Relaxed point defects in PdSi (Pnma)

Each is one defect in a periodic cell, named by the atoms that it adds and removes. Nearby atoms may have rearranged, and its site needn't be the most stable one. Unless it was free, the lattice is the bulk crystal's, which may come from another functional.

One Pd vacancy (Pd31Si32), relaxed in r2SCAN:
63
Lattice="-5.5818 6.9019 -6.1316 5.5818 6.9019 -6.1316 0 13.8038 -24.5266" pbc="T T T"
Si 0.979 25.006 -33.257
Pd -2.813 23.298 -32.547
Pd 2.79 23.251 -32.543
Pd -0.019 23.262 -31.821
Si -1.825 21.568 -31.099
Si 3.913 21.568 -31.015
Pd 0.009 21.568 -29.458
Si -0.995 19.838 -28.023
Si 0.984 18.137 -27.154
Pd -2.832 19.842 -26.428
Pd 2.806 19.854 -26.438
Pd -0.012 16.375 -25.696
Pd -0.019 19.845 -25.687
Si -1.811 18.104 -24.98
Si 3.785 18.126 -24.982
Si -3.766 16.391 -24.089
Si 1.782 16.398 -24.052
Pd 0.006 18.053 -23.346
Pd -2.752 14.667 -22.667
Pd 2.779 14.667 -22.67
Si -0.923 13.086 -21.959
Si -0.923 16.248 -21.959
Si 0.835 14.667 -21.281
Si -4.591 14.667 -21.007
Pd -2.776 16.381 -20.306
Pd 2.749 16.393 -20.297
Pd -0.022 12.947 -19.541
Pd -0.022 16.386 -19.541
Si -1.787 14.667 -18.838
Si 3.758 14.667 -18.848
Si -3.778 12.94 -17.96
Si 1.811 12.947 -17.959
Pd 0.02 11.187 -17.224
Pd 0.028 14.667 -17.203
Pd -2.778 11.248 -16.498
Pd 2.807 11.229 -16.511
Si -0.995 9.495 -15.76
Si -0.967 12.93 -15.773
Si 4.603 12.914 -15.774
Si -4.602 11.229 -14.862
Si 0.984 11.197 -14.89
Pd 2.768 12.937 -14.152
Pd -2.792 12.984 -14.148
Pd -0.019 9.489 -13.424
Pd -0.012 12.958 -13.433
Si -1.811 11.23 -12.717
Si 3.785 11.208 -12.719
Si -3.771 9.484 -11.828
Si 1.803 9.491 -11.829
Pd 0.012 7.765 -11.088
Pd 0.006 11.28 -11.083
Pd -2.759 7.765 -10.361
Pd 2.808 7.765 -10.382
Si -0.978 9.517 -9.642
Si 0.986 7.765 -8.762
Si -4.589 7.765 -8.741
Pd -0.019 6.071 -7.295
Si -3.799 6.033 -5.657
Si 1.816 6.04 -5.694
Pd 0.02 4.343 -4.961
Pd -2.778 4.281 -4.235
Pd 2.807 4.3 -4.247
Si -0.967 2.599 -3.51

One Si vacancy (Pd32Si31), relaxed in r2SCAN:
63
Lattice="-5.5818 6.9019 -6.1316 5.5818 6.9019 -6.1316 0 13.8038 -24.5266" pbc="T T T"
Pd 2.772 23.309 -32.563
Pd -2.808 23.292 -32.539
Pd -0.014 23.314 -31.846
Si -1.813 21.568 -31.083
Si 3.782 21.568 -31.129
Pd 0.045 21.568 -29.517
Si -1.013 19.892 -28.028
Si 1.003 21.568 -27.17
Si 0.99 18.144 -27.149
Si -4.611 18.205 -27.146
Pd -2.806 19.794 -26.401
Pd 2.784 19.847 -26.431
Pd -0.016 16.415 -25.719
Pd -0.002 19.868 -25.701
Si -1.807 18.122 -24.974
Si 3.785 18.119 -24.974
Si -3.764 16.396 -24.091
Si 1.765 16.355 -24.047
Pd -0.021 14.667 -23.385
Pd 0.001 18.14 -23.365
Pd 2.802 14.667 -22.656
Pd -2.757 14.667 -22.649
Si -0.898 12.989 -21.873
Si -0.898 16.344 -21.873
Si 4.569 16.343 -21.897
Si 0.971 18.03 -21.015
Pd -2.798 16.388 -20.299
Pd 2.776 16.441 -20.27
Pd -0.078 12.923 -19.531
Pd -0.078 16.41 -19.531
Si -1.777 14.667 -18.852
Si 3.728 14.667 -18.894
Si -3.77 12.945 -17.952
Si 1.786 12.953 -17.986
Pd 0.015 11.172 -17.198
Pd 0.022 14.667 -17.219
Pd -2.789 11.196 -16.518
Pd 2.811 11.22 -16.51
Si -0.983 12.923 -15.786
Si 0.99 11.189 -14.886
Si 0.982 14.667 -14.882
Pd -2.81 12.926 -14.168
Pd 2.774 12.943 -14.144
Pd -0.016 12.918 -13.456
Pd -0.002 9.465 -13.438
Si -1.807 11.211 -12.711
Si 3.785 11.215 -12.711
Si -3.796 9.478 -11.854
Si 1.812 9.486 -11.82
Pd -0.01 7.765 -11.094
Pd 0.001 11.193 -11.101
Pd -2.781 7.765 -10.372
Pd 2.805 7.765 -10.372
Si -0.989 6.037 -9.639
Si -0.989 9.492 -9.639
Si 0.977 7.765 -8.76
Pd -0.014 6.019 -7.32
Si 1.818 6.035 -5.697
Si -3.817 6.076 -5.652
Pd 0.015 4.357 -4.935
Pd -2.789 4.333 -4.255
Pd 2.811 4.309 -4.246
Si -0.983 2.606 -3.523
